Relaxed point defects in MgGaAlO4 (P4122)

Each is one defect in a periodic cell, named by the atoms that it adds and removes. Nearby atoms may have rearranged, and its site needn't be the most stable one. Unless it was free, the lattice is the bulk crystal's, which may come from another functional.

One interstitial Al atom (Al17Ga16Mg16O64, charge +3), loosely relaxed in r2SCAN:
113
Lattice="5.7693 5.7693 -8.1072 5.7693 -5.7693 -8.1072 -5.7693 5.7693 -8.1072" pbc="T T T"
Mg 5.71 4.326 -20.314
O 4.193 5.668 -20.279
O 7.216 2.942 -20.214
Ga 4.296 7.228 -19.266
O 2.736 4.245 -18.371
O 5.854 1.506 -18.258
Al 7.089 2.855 -18.307
O 5.792 4.222 -18.265
Al 1.454 8.65 -18.229
O 2.798 1.559 -18.068
O 8.57 1.572 -18.124
O 2.807 7.274 -18.09
Ga 4.265 4.297 -17.243
O 7.331 2.818 -16.374
O 9.993 0.143 -16.257
O 1.393 2.985 -16.288
O 1.549 8.533 -16.322
O 1.543 0.143 -16.179
O 4.259 0.102 -16.22
O 7.276 0.102 -16.216
Al 2.937 1.383 -16.192
Mg 5.768 1.434 -16.218
Al 8.597 1.382 -16.243
O 1.391 5.689 -16.167
O 4.189 5.845 -16.198
Al 2.938 7.243 -16.209
O 4.205 2.818 -16.061
Ga 1.445 10.074 -15.218
Ga 1.861 4.295 -14.961
O 8.738 1.558 -14.368
O 2.967 1.572 -14.31
O 0.001 4.273 -14.345
O 2.969 7.249 -14.327
O -0.148 10.002 -14.259
Mg 4.334 -0.007 -14.181
Mg 10.082 -0.002 -14.211
O 5.681 1.506 -14.178
O -0.135 1.564 -14.203
Al -1.465 2.855 -14.152
O 5.744 4.222 -14.17
O -0.13 7.282 -14.204
Al 4.447 2.856 -14.128
Mg -1.463 5.809 -14.126
Mg 4.444 5.793 -14.124
O 3.214 4.251 -13.904
Ga 1.444 1.469 -13.19
Ga 7.246 1.463 -13.178
Ga 1.45 7.207 -13.203
O 4.206 -2.795 -12.276
Al 2.793 -1.442 -12.269
O 1.456 -0.116 -12.256
O -1.487 2.979 -12.293
O -1.578 8.724 -12.304
Mg 5.733 -1.434 -12.184
Al 8.622 -1.433 -12.193
O 7.266 -0.119 -12.194
O 4.319 2.943 -12.221
O 1.574 5.629 -12.21
O 4.193 -0.141 -12.118
O 1.56 2.975 -12.052
Al -2.855 4.337 -12.135
Mg 0.034 4.336 -12.145
Al 2.973 4.328 -12.059
Mg 5.825 4.326 -12.122
O -1.499 5.651 -12.134
O 4.31 5.654 -12.072
O 7.254 -2.791 -12.035
O 7.344 2.955 -12.025
Ga -1.479 7.233 -11.15
Ga 4.316 1.437 -11.126
O 2.553 -1.518 -10.423
Al 7.231 -2.915 -10.177
Mg 1.323 0.024 -10.204
Mg 7.23 0.04 -10.202
O 0.084 1.541 -10.154
O -2.947 4.235 -10.239
O 2.807 4.23 -10.225
O 5.901 -4.206 -10.125
O 5.896 1.512 -10.125
Al 1.421 2.882 -10.133
O 0.126 4.238 -10.125
O 5.914 4.233 -10.069
Mg -4.316 5.767 -10.117
Mg 1.432 5.763 -10.148
O 5.767 -1.498 -9.984
O 2.797 1.481 -10.001
Ga 3.908 -1.476 -9.367
Ga -1.433 4.301 -9.117
Ga 4.321 4.305 -9.111
O 4.377 -0.081 -8.161
O 1.499 2.791 -8.238
Mg 5.768 -4.38 -8.111
Al 5.768 -1.4 -8.111
O 1.579 0.077 -8.129
Mg -0.002 1.41 -8.111
Al 2.828 1.476 -8.118
Mg 5.767 1.504 -8.111
O 4.375 -2.784 -8.038
O -1.503 2.791 -7.983
O 4.218 2.764 -8.006
Ga 1.502 -1.471 -7.084
Ga 1.429 4.301 -7.105
O 2.959 1.505 -6.238
O -0.086 1.541 -6.067
Al -1.424 2.881 -6.087
Al 4.312 2.881 -6.099
O -0.129 4.237 -6.096
O 3.031 -1.524 -5.957
O -2.81 4.229 -5.996
O 2.943 4.235 -5.982
Ga 1.47 1.457 -5.062
O 1.574 -0.102 -4.048
Ga -1.447 1.469 -3.03

One interstitial Al atom (Al17Ga16Mg16O64, charge +2, atomic moments summing to 0.7 μB), loosely relaxed in r2SCAN:
113
Lattice="5.7693 5.7693 -8.1072 5.7693 -5.7693 -8.1072 -5.7693 5.7693 -8.1072" pbc="T T T"
Mg 5.709 4.326 -20.317
O 4.192 5.666 -20.283
O 7.208 2.938 -20.224
Ga 4.297 7.226 -19.266
O 2.74 4.246 -18.377
O 5.854 1.502 -18.258
Al 7.084 2.854 -18.311
O 5.786 4.22 -18.271
Al 1.456 8.65 -18.228
O 2.797 1.558 -18.068
O 8.557 1.567 -18.127
O 2.807 7.274 -18.09
Ga 4.262 4.297 -17.236
O 7.322 2.813 -16.377
O 9.992 0.146 -16.256
O 1.395 2.969 -16.3
O 1.549 8.535 -16.322
O 1.543 0.146 -16.18
O 4.256 0.103 -16.22
O 7.279 0.103 -16.215
Al 2.933 1.394 -16.19
Mg 5.768 1.433 -16.218
Al 8.601 1.395 -16.245
O 1.389 5.706 -16.177
O 4.196 5.852 -16.194
Al 2.929 7.232 -16.208
O 4.214 2.812 -16.057
Ga 1.442 10.077 -15.219
Ga 1.869 4.292 -14.946
O 8.739 1.558 -14.367
O 2.978 1.567 -14.308
O -0.028 4.276 -14.342
O 2.976 7.251 -14.328
O -0.154 10.004 -14.261
Mg 4.333 -0.007 -14.183
Mg 10.08 0 -14.212
O 5.681 1.501 -14.177
O -0.139 1.559 -14.202
Al -1.462 2.859 -14.155
O 5.75 4.221 -14.164
O -0.135 7.285 -14.205
Al 4.452 2.854 -14.123
Mg -1.465 5.808 -14.127
Mg 4.449 5.792 -14.12
O 3.241 4.25 -13.886
Ga 1.446 1.479 -13.197
Ga 7.247 1.464 -13.178
Ga 1.45 7.198 -13.208
O 4.203 -2.792 -12.283
Al 2.788 -1.442 -12.273
O 1.452 -0.113 -12.265
O -1.488 2.98 -12.292
O -1.578 8.725 -12.308
Mg 5.73 -1.435 -12.179
Al 8.623 -1.434 -12.192
O 7.266 -0.122 -12.194
O 4.327 2.937 -12.21
O 1.576 5.625 -12.202
O 4.19 -0.144 -12.126
Al -2.856 4.336 -12.135
Mg 0.036 4.334 -12.149
Al 2.979 4.327 -12.055
Mg 5.826 4.326 -12.118
O -1.499 5.648 -12.134
O 4.314 5.657 -12.063
O 7.254 -2.79 -12.037
O 1.564 2.977 -12.045
O 7.345 2.955 -12.021
Ga -1.481 7.233 -11.15
Ga 4.316 1.428 -11.12
O 2.525 -1.519 -10.442
Al 7.229 -2.911 -10.174
Mg 1.317 0.023 -10.207
Mg 7.232 0.038 -10.201
O 0.086 1.543 -10.152
O -2.947 4.235 -10.239
O 2.808 4.231 -10.22
O 5.906 -4.21 -10.127
O 5.901 1.515 -10.124
Al 1.424 2.883 -10.132
O 0.127 4.238 -10.124
O 5.92 4.234 -10.067
Mg -4.314 5.769 -10.117
Mg 1.433 5.763 -10.145
O 5.796 -1.494 -9.986
O 2.791 1.482 -10
Ga 3.898 -1.479 -9.383
Ga -1.433 4.301 -9.116
Ga 4.324 4.308 -9.111
O 4.378 -0.065 -8.151
O 1.504 2.789 -8.238
Mg 5.768 -4.375 -8.111
Al 5.769 -1.396 -8.11
O 1.571 0.083 -8.133
Mg -0.001 1.413 -8.111
Al 2.838 1.462 -8.12
Mg 5.768 1.505 -8.111
O 4.373 -2.8 -8.028
O -1.506 2.789 -7.982
O 4.218 2.767 -8.006
Ga 1.505 -1.471 -7.091
Ga 1.43 4.301 -7.106
O 2.959 1.505 -6.238
O -0.089 1.544 -6.069
Al -1.427 2.883 -6.088
Al 4.31 2.88 -6.101
O -0.13 4.238 -6.097
O 3.027 -1.523 -5.951
O -2.812 4.23 -6.001
O 2.944 4.235 -5.982
Ga 1.469 1.456 -5.062
O 1.574 -0.104 -4.045
Ga -1.449 1.479 -3.023

O in place of one Mg atom (Al16Ga16Mg15O65, charge +2), loosely relaxed in r2SCAN:
112
Lattice="5.7693 5.7693 -8.1072 5.7693 -5.7693 -8.1072 -5.7693 5.7693 -8.1072" pbc="T T T"
Mg 4.342 5.8 -22.196
O 4.222 2.974 -20.383
Al 2.877 4.336 -20.244
Mg 5.76 4.332 -20.248
O 4.234 5.655 -20.223
O 7.286 2.96 -20.134
O 2.795 4.256 -18.362
Al 1.466 8.629 -18.264
O 5.861 1.523 -18.239
Al 1.446 2.925 -18.16
Al 7.159 2.903 -18.243
O 5.865 4.248 -18.223
O 2.777 1.538 -18.102
O 8.573 1.528 -18.071
O 2.799 7.294 -18.117
Ga 4.297 4.318 -17.218
O 10.272 0.176 -16.317
O 7.236 2.841 -16.331
O 1.578 2.857 -16.337
O 1.517 8.564 -16.345
O 1.541 0.056 -16.201
O 4.124 0.093 -16.23
O 7.387 0.126 -16.185
Mg 5.735 1.424 -16.218
Al 2.842 1.543 -16.196
Al 8.551 1.592 -16.183
O 1.528 5.886 -16.198
O 4.237 5.885 -16.226
Mg 0.008 7.177 -16.203
Al 2.884 7.186 -16.209
O 4.256 2.801 -16.084
Ga 1.457 4.309 -15.199
Ga 1.451 9.98 -15.141
O 2.964 1.535 -14.311
O 8.761 1.515 -14.341
O 2.958 7.301 -14.303
Mg 4.313 -0.001 -14.182
O 5.659 1.516 -14.184
Al -1.39 2.898 -14.218
Al 4.344 2.892 -14.186
O 5.653 4.247 -14.2
O -0.111 4.25 -14.201
Mg -1.437 5.778 -14.183
Mg 4.326 5.773 -14.193
O -0.116 7.317 -14.167
Al -1.448 8.649 -14.166
O -0.14 10.03 -14.21
O 2.959 -1.536 -14.052
O 8.753 -1.507 -14.069
O -0.115 1.512 -14.109
O 2.973 4.244 -14.059
Ga 7.232 1.447 -13.182
Ga 1.492 1.465 -13.155
Ga 1.451 7.22 -13.171
O -1.511 2.959 -12.302
O 4.247 2.971 -12.275
Mg 5.766 -1.444 -12.16
O 1.526 -0.115 -12.175
O 4.233 -0.13 -12.15
O 7.296 -0.121 -12.182
Mg -0.001 4.344 -12.155
Al 2.874 4.335 -12.188
Mg 5.786 4.332 -12.192
O 1.536 5.662 -12.158
Al 2.873 -1.434 -12.147
O 7.31 2.959 -12.057
O -1.536 5.659 -12.14
O 4.239 5.65 -12.137
O 7.26 -2.831 -11.995
O 1.529 2.979 -12.027
Ga 4.303 1.435 -11.171
Ga 4.212 7.227 -11.188
Ga -1.461 1.468 -11.139
Ga -1.484 7.231 -11.139
O 2.782 -1.531 -10.255
O -2.965 4.229 -10.272
O 2.802 4.253 -10.257
O 5.843 -4.29 -10.154
O 5.865 1.548 -10.151
Mg -4.285 5.771 -10.157
O 5.874 -1.537 -10.113
Mg 1.426 0.008 -10.133
Mg 7.197 0.007 -10.133
O 0.107 1.537 -10.146
Al 1.411 2.876 -10.13
O 5.926 4.247 -10.146
O 0.115 4.253 -10.096
Mg 1.432 5.778 -10.122
O 2.809 1.543 -10.01
Ga 4.344 4.019 -9.317
Ga 4.302 -1.436 -9.137
Ga -1.473 4.282 -9.129
O 5.532 -4.787 -8.277
O 1.533 2.805 -8.231
O 1.521 0.125 -8.094
O 4.231 0.12 -8.122
Mg -0.009 1.44 -8.104
Al 2.868 1.419 -8.1
O 4.161 -2.924 -7.989
O -1.539 2.797 -7.983
O 4.248 2.793 -7.979
Ga 1.449 -1.42 -7.077
Ga 1.466 4.3 -7.087
O 2.962 1.54 -6.203
O -0.115 1.533 -6.06
Al -1.432 2.877 -6.087
O -0.118 4.244 -6.111
O 2.973 -1.53 -5.969
Ga 1.454 1.462 -5.067
O -1.535 2.966 -4.172
Al 2.894 -1.44 -4.072
O 1.531 -0.112 -4.073

O in place of one Mg atom (Al16Ga16Mg15O65, charge -2), loosely relaxed in r2SCAN:
112
Lattice="5.7693 5.7693 -8.1072 5.7693 -5.7693 -8.1072 -5.7693 5.7693 -8.1072" pbc="T T T"
Mg 4.456 5.799 -22.401
O 4.22 2.968 -20.37
Mg 5.745 4.35 -20.24
O 4.225 5.662 -20.246
O 7.286 2.983 -20.142
O 2.793 4.272 -18.373
O 5.869 1.563 -18.269
Al 7.2 2.903 -18.241
O 5.875 4.269 -18.218
O 2.784 1.556 -18.124
O 8.549 1.551 -18.133
O 2.797 7.309 -18.132
Ga 4.287 4.351 -17.243
O 1.603 2.85 -16.359
O 1.498 8.553 -16.35
O 4.316 0.173 -16.254
O 7.283 2.835 -16.346
O 7.234 0.16 -16.198
Mg 5.787 1.491 -16.212
Al 8.705 1.453 -16.225
Al 2.91 1.557 -16.232
O 1.525 5.888 -16.201
O 4.232 5.918 -16.231
Al 2.866 7.219 -16.228
O 4.276 2.853 -16.092
Ga 1.449 4.286 -15.22
Ga 1.379 10.008 -15.165
O 8.744 1.535 -14.312
O 2.983 1.571 -14.314
O 2.948 7.318 -14.317
Mg 4.321 0.021 -14.222
O 5.657 1.564 -14.165
Al -1.387 2.865 -14.231
Al 4.341 2.913 -14.179
O -0.111 4.267 -14.206
O 5.656 4.272 -14.209
Mg 4.318 5.793 -14.191
O -0.124 7.284 -14.166
O 2.941 -1.52 -14.062
O 8.734 -1.523 -14.055
O 2.963 4.266 -14.067
O -0.13 9.933 -14.101
O -0.145 1.567 -13.95
Ga 1.469 1.483 -13.174
Ga 7.252 1.475 -13.195
Ga 1.444 7.24 -13.164
O 4.218 -2.769 -12.3
O -1.557 3.021 -12.27
O 4.238 2.987 -12.29
Al 2.876 -1.415 -12.167
Mg 5.76 -1.418 -12.166
Al 8.645 -1.408 -12.171
O 1.539 -0.102 -12.169
O 4.231 -0.088 -12.166
O 7.284 -0.089 -12.184
Mg -0.013 4.34 -12.165
Al 2.876 4.355 -12.159
Mg 5.765 4.36 -12.178
O 1.515 5.672 -12.169
O 4.212 5.673 -12.163
O 7.295 -2.748 -12.052
O 7.285 2.977 -12.056
O -1.536 5.676 -12.14
O 1.537 2.997 -12.032
Ga -1.459 1.489 -11.194
Ga 4.306 1.476 -11.158
Ga -1.491 7.24 -11.134
O 2.793 -1.508 -10.264
O -2.999 4.253 -10.267
O 2.786 4.251 -10.272
O 5.873 1.519 -10.158
O 0.107 1.551 -10.158
Al 7.189 2.887 -10.16
O 5.842 4.184 -10.191
Al 7.13 -2.896 -10.101
O 5.859 -1.499 -10.119
Mg 1.438 0.022 -10.136
Mg 7.202 0.003 -10.14
Al 1.431 2.911 -10.139
O 0.094 4.254 -10.117
Mg 1.424 5.787 -10.115
O 2.801 1.545 -10.013
Ga 4.299 -1.487 -9.099
Ga 4.32 4.313 -9.128
Ga -1.497 4.358 -9.126
O 1.528 2.826 -8.232
O 1.516 0.141 -8.095
O 4.221 0.117 -8.122
Al 2.882 1.449 -8.103
Mg 5.753 1.419 -8.11
Mg -0.008 1.474 -8.109
O -3.739 5.712 -8.116
O 3.995 5.758 -8.106
O 4.169 -2.92 -7.968
O -1.551 2.83 -7.989
O 4.248 2.787 -7.976
O -5.306 5.701 -8.047
Ga 1.475 -1.44 -7.095
Ga 1.485 4.362 -7.103
O 2.947 1.533 -6.193
Mg 4.316 -0.002 -6.079
O -0.126 1.555 -6.061
Al -1.449 2.914 -6.084
Al 4.308 2.88 -6.055
O -0.118 4.259 -6.111
O 2.959 -1.505 -5.95
Ga 1.44 1.488 -5.024
O 1.523 -0.103 -4.066
Al 2.871 -1.411 -4.048
Ga -1.479 1.483 -3.048
O 0.121 1.564 -2.238
Mg 1.303 0.032 -1.934

O in place of one Mg atom (Al16Ga16Mg15O65, charge +1, atomic moments summing to 0.9 μB), loosely relaxed in r2SCAN:
112
Lattice="5.7693 5.7693 -8.1072 5.7693 -5.7693 -8.1072 -5.7693 5.7693 -8.1072" pbc="T T T"
Mg 4.392 5.828 -22.259
O 4.225 2.98 -20.387
Mg 5.763 4.35 -20.265
Al 2.891 4.352 -20.263
O 4.235 5.661 -20.246
O 7.283 2.968 -20.147
O 2.822 4.267 -18.362
Al 1.462 8.621 -18.253
O 5.845 1.535 -18.246
Al 7.145 2.915 -18.242
O 5.862 4.261 -18.233
O 2.758 1.532 -18.102
O 8.505 1.559 -18.099
Al 1.51 2.961 -18.149
O 2.806 7.284 -18.118
Ga 4.317 4.32 -17.203
O 10.109 0.201 -16.463
O 1.595 2.837 -16.339
O 7.215 2.83 -16.335
O 1.527 8.543 -16.336
O 4.199 0.099 -16.227
O 7.374 0.129 -16.192
Mg 5.749 1.428 -16.207
Al 2.858 1.506 -16.174
Al 8.59 1.592 -16.193
O 1.532 5.873 -16.196
O 4.245 5.887 -16.217
Mg 0.004 7.183 -16.209
Al 2.885 7.182 -16.21
O 4.258 2.802 -16.08
Ga 1.453 4.289 -15.198
Ga 1.478 9.974 -15.136
O 2.98 1.531 -14.295
O 8.756 1.509 -14.333
O 2.965 7.294 -14.296
Mg 4.331 -0.002 -14.171
O 5.665 1.517 -14.169
Al -1.369 2.882 -14.231
Al 4.349 2.885 -14.177
O 5.658 4.245 -14.192
O -0.108 4.266 -14.198
Mg 4.33 5.761 -14.192
O -0.127 7.317 -14.173
Al -1.445 8.665 -14.177
O -0.121 10.027 -14.223
O 8.76 -1.494 -14.079
O -0.116 1.539 -14.086
O 2.971 4.237 -14.058
O 2.986 -1.548 -14.034
Ga 1.453 1.471 -13.175
Ga 7.248 1.451 -13.183
Ga 1.437 7.224 -13.18
O -1.531 2.982 -12.29
O 4.248 2.97 -12.269
O 1.534 -0.11 -12.178
O 7.298 -0.125 -12.176
Mg -0.009 4.338 -12.159
Al 2.864 4.317 -12.182
Mg 5.786 4.325 -12.173
O 1.533 5.668 -12.161
Mg 5.776 -1.454 -12.141
Al 2.873 -1.421 -12.141
O 4.249 -0.133 -12.133
O 4.231 5.638 -12.139
O -1.54 5.668 -12.136
O 7.267 -2.841 -11.965
O 1.528 2.982 -12.025
O 7.303 2.955 -12.042
Ga 4.304 1.443 -11.157
Ga -1.456 1.476 -11.163
Ga 4.093 7.21 -11.225
Ga -1.49 7.236 -11.143
O 2.783 -1.521 -10.259
O -2.954 4.215 -10.265
O 2.798 4.256 -10.261
O 5.875 1.53 -10.15
O 5.881 -1.576 -10.096
Mg 1.431 0.013 -10.138
Mg 7.199 0.002 -10.131
O 0.106 1.54 -10.148
Al 1.417 2.884 -10.135
O 0.112 4.249 -10.102
O 5.922 4.23 -10.124
Mg -4.263 5.724 -10.117
Mg 1.41 5.778 -10.121
O 2.803 1.545 -10.01
Ga 4.33 4.139 -9.251
Ga 4.292 -1.445 -9.111
Ga -1.463 4.284 -9.119
O 5.513 -4.758 -8.592
O 1.53 2.812 -8.23
O 1.522 0.123 -8.093
O 4.233 0.138 -8.125
Mg 0 1.442 -8.102
Al 2.87 1.428 -8.104
O -4.055 5.748 -8.088
O 4.095 -2.863 -7.963
O -1.532 2.794 -7.974
O 4.243 2.809 -7.983
Ga 1.463 -1.436 -7.078
Ga 1.47 4.314 -7.089
O 2.96 1.549 -6.201
Mg 4.32 0.002 -6.079
O -0.112 1.526 -6.05
Al -1.423 2.875 -6.081
O -0.103 4.236 -6.089
O 2.954 -1.51 -5.94
Ga 1.461 1.46 -5.055
O -1.526 2.955 -4.157
Al 2.891 -1.444 -4.067
O 1.518 -0.1 -4.036
O -0.064 1.337 -1.917

O in place of one Mg atom (Al16Ga16Mg15O65, charge -1, atomic moments summing to 0.9 μB), loosely relaxed in r2SCAN:
112
Lattice="5.7693 5.7693 -8.1072 5.7693 -5.7693 -8.1072 -5.7693 5.7693 -8.1072" pbc="T T T"
Mg 4.414 5.797 -22.392
Mg 5.759 4.35 -20.262
O 4.235 5.659 -20.266
O 7.29 2.979 -20.157
O 2.801 4.265 -18.384
O 5.863 1.546 -18.268
Al 7.191 2.898 -18.246
O 5.872 4.259 -18.231
O 2.786 1.532 -18.117
O 8.539 1.548 -18.143
O 2.803 7.314 -18.129
Ga 4.29 4.332 -17.247
O 7.266 2.815 -16.352
O 1.629 2.871 -16.367
O 1.52 8.545 -16.342
O 1.681 0 -16.165
O 4.206 0.145 -16.238
O 7.229 0.138 -16.206
Mg 5.766 1.457 -16.218
Al 8.686 1.459 -16.238
Al 2.907 1.563 -16.234
O 1.531 5.89 -16.204
O 4.243 5.898 -16.231
Al 2.887 7.193 -16.23
O 4.282 2.836 -16.091
O 0.36 0.512 -15.906
Ga 1.453 4.292 -15.221
Ga 1.479 9.908 -15.101
O 8.743 1.533 -14.321
O 2.969 1.551 -14.325
O 2.961 7.315 -14.318
Mg 4.337 0.021 -14.199
O 5.654 1.552 -14.168
Al 4.347 2.909 -14.182
O -0.11 4.264 -14.213
O 5.662 4.26 -14.204
Mg 4.328 5.78 -14.187
O -0.114 7.293 -14.176
O -0.1 9.964 -14.183
O 2.987 -1.522 -14.052
O 8.75 -1.521 -14.071
O 2.968 4.255 -14.064
O -0.146 1.573 -13.948
Ga 1.477 1.483 -13.156
Ga 7.25 1.481 -13.194
Ga 1.453 7.226 -13.168
O 4.228 -2.778 -12.296
O -1.558 3.011 -12.269
O 4.24 2.979 -12.282
O -1.531 8.742 -12.288
Mg 5.771 -1.424 -12.165
Al 8.651 -1.41 -12.175
O 1.548 -0.11 -12.18
O 4.241 -0.095 -12.155
O 7.29 -0.087 -12.189
Mg -0.015 4.335 -12.171
Al 2.874 4.348 -12.166
Mg 5.759 4.353 -12.162
O 1.514 5.663 -12.177
O 4.215 5.664 -12.153
O 7.308 -2.755 -12.055
Al 2.894 -1.424 -12.143
O -1.538 5.675 -12.143
O 1.533 2.991 -12.031
O 7.282 2.986 -12.039
Ga -1.459 1.476 -11.191
Ga 4.307 1.468 -11.149
Ga -1.482 7.246 -11.148
O 2.795 -1.517 -10.262
O 2.78 4.238 -10.277
O 0.108 1.54 -10.163
O 5.879 1.542 -10.156
O -2.998 4.275 -10.244
Al 7.13 -2.886 -10.098
O 5.864 -1.498 -10.12
Mg 1.436 0.007 -10.138
Mg 7.208 0.007 -10.145
Al 1.426 2.898 -10.14
Al 7.198 2.897 -10.146
O 0.094 4.249 -10.119
O 5.873 4.251 -10.104
Mg 1.425 5.779 -10.127
O 2.796 1.534 -10.016
Ga 4.304 -1.492 -9.098
Ga -1.475 4.332 -9.125
Ga 4.277 4.288 -9.133
O 1.528 2.813 -8.236
O 1.519 0.124 -8.097
O 4.226 0.113 -8.129
Al 2.881 1.432 -8.108
Mg 5.755 1.411 -8.117
Mg 0 1.455 -8.113
O 4.006 5.77 -8.145
O 4.158 -2.926 -7.971
O -1.539 2.817 -7.985
O 4.245 2.778 -7.989
Ga 1.473 -1.459 -7.101
Ga 1.483 4.343 -7.107
O 2.954 1.53 -6.201
Al 4.365 -2.887 -6.135
Mg 4.319 -0.001 -6.085
O -0.116 1.541 -6.064
Al -1.416 2.895 -6.076
Al 4.315 2.876 -6.079
O -0.107 4.255 -6.111
O 2.958 -1.51 -5.953
Ga 1.45 1.491 -5.041
Al 2.877 -1.419 -4.06
O 1.526 -0.108 -4.087
Ga -1.474 1.477 -3.037
O 0.133 1.556 -2.231
Mg 1.367 0.06 -2.059

O in place of one Ga atom (Al16Ga15Mg16O65, charge +1, atomic moments summing to 1.8 μB), loosely relaxed in r2SCAN:
112
Lattice="5.7693 5.7693 -8.1072 5.7693 -5.7693 -8.1072 -5.7693 5.7693 -8.1072" pbc="T T T"
Mg 5.691 4.284 -20.281
O 7.298 3.033 -20.167
O 4.204 5.641 -20.249
Ga 4.3 7.228 -19.266
O 2.783 4.236 -18.368
O 5.895 1.561 -18.274
O 5.886 4.271 -18.259
Al 7.203 2.91 -18.246
O 2.796 1.525 -18.138
O 8.591 1.563 -18.117
O 2.788 7.291 -18.126
Ga 4.299 4.329 -17.249
O 4.27 0.115 -16.262
Al 2.904 1.426 -16.266
O 1.529 2.779 -16.332
O 7.328 2.825 -16.344
O 1.516 8.559 -16.339
O 1.547 0.098 -16.203
O 7.328 0.132 -16.188
O 10.042 0.124 -16.196
Mg 0.04 1.412 -16.238
Mg 5.789 1.447 -16.222
Al 8.676 1.436 -16.217
O 1.518 5.864 -16.191
O 4.234 5.887 -16.241
Al 2.873 7.195 -16.221
O 4.277 2.818 -16.127
Ga 1.463 4.281 -15.188
Ga 7.202 4.333 -15.215
Ga 1.454 10.07 -15.199
O 3.15 1.521 -14.444
O 8.805 1.534 -14.296
O 2.966 7.304 -14.316
Mg 10.056 -0.075 -14.176
Mg 4.36 -0.015 -14.202
O 5.696 1.54 -14.183
Al 4.361 2.912 -14.192
O -0.13 4.189 -14.2
O 5.658 4.26 -14.204
Mg -1.44 5.778 -14.187
Mg 4.326 5.776 -14.196
O -0.118 7.288 -14.171
O -0.129 9.973 -14.211
O 2.964 -1.528 -14.058
O 2.97 4.243 -14.065
O 0.072 1.276 -13.977
O 1.23 1.193 -13.173
Ga 7.249 1.463 -13.165
Ga 1.461 7.252 -13.192
O 1.307 0.027 -12.34
O -1.535 2.968 -12.304
O 4.238 2.977 -12.29
O -1.556 8.717 -12.289
Al 2.963 -1.515 -12.186
Mg 5.77 -1.433 -12.169
Al 8.624 -1.449 -12.159
O 4.189 -0.121 -12.16
O 7.285 -0.115 -12.184
Mg 5.769 4.333 -12.159
Mg -0.021 4.359 -12.156
Al 2.908 4.365 -12.161
O 1.534 5.698 -12.174
O 4.254 5.665 -12.152
O -1.542 5.658 -12.148
O 7.278 -2.803 -12.039
O 7.299 2.972 -12.043
O 1.518 3.155 -11.914
Ga 4.277 1.468 -11.17
Ga -1.461 7.222 -11.145
O 2.779 -1.478 -10.305
O -2.972 4.234 -10.259
O 5.858 1.524 -10.167
O 0.095 1.553 -10.155
O 2.819 4.285 -10.225
O 5.884 -4.249 -10.146
Al 7.194 -2.89 -10.138
O 5.862 -1.541 -10.124
Mg 1.408 0.043 -10.122
Mg 7.189 -0.003 -10.134
Al 1.425 2.912 -10.093
Al 7.191 2.876 -10.138
O 5.882 4.237 -10.114
O 0.11 4.274 -10.092
Mg 1.444 5.793 -10.134
O 2.778 1.535 -10.023
Ga 4.302 -1.463 -9.126
Ga -1.474 4.299 -9.124
Ga 4.327 4.305 -9.101
O 1.521 2.8 -8.218
O 1.514 0.123 -8.106
O 4.223 0.097 -8.124
Mg -0.014 1.445 -8.112
Al 2.875 1.43 -8.111
Mg 5.76 1.423 -8.116
O -1.539 2.8 -7.99
O 4.233 2.786 -7.987
O 4.289 -2.987 -7.944
Ga 1.451 4.312 -7.104
O 2.957 1.515 -6.21
Al 4.23 -2.786 -6.07
O -0.11 1.528 -6.075
Al -1.423 2.874 -6.102
Al 4.316 2.857 -6.088
O -0.113 4.231 -6.103
O 2.93 -1.491 -5.956
O 2.945 4.218 -5.957
Ga 1.455 1.459 -5.068
O -1.503 2.945 -4.187
O 1.521 -0.107 -4.063
Al 2.867 -1.417 -4.037
Ga -1.445 1.446 -3.04
Mg 1.438 -0.009 -2.029
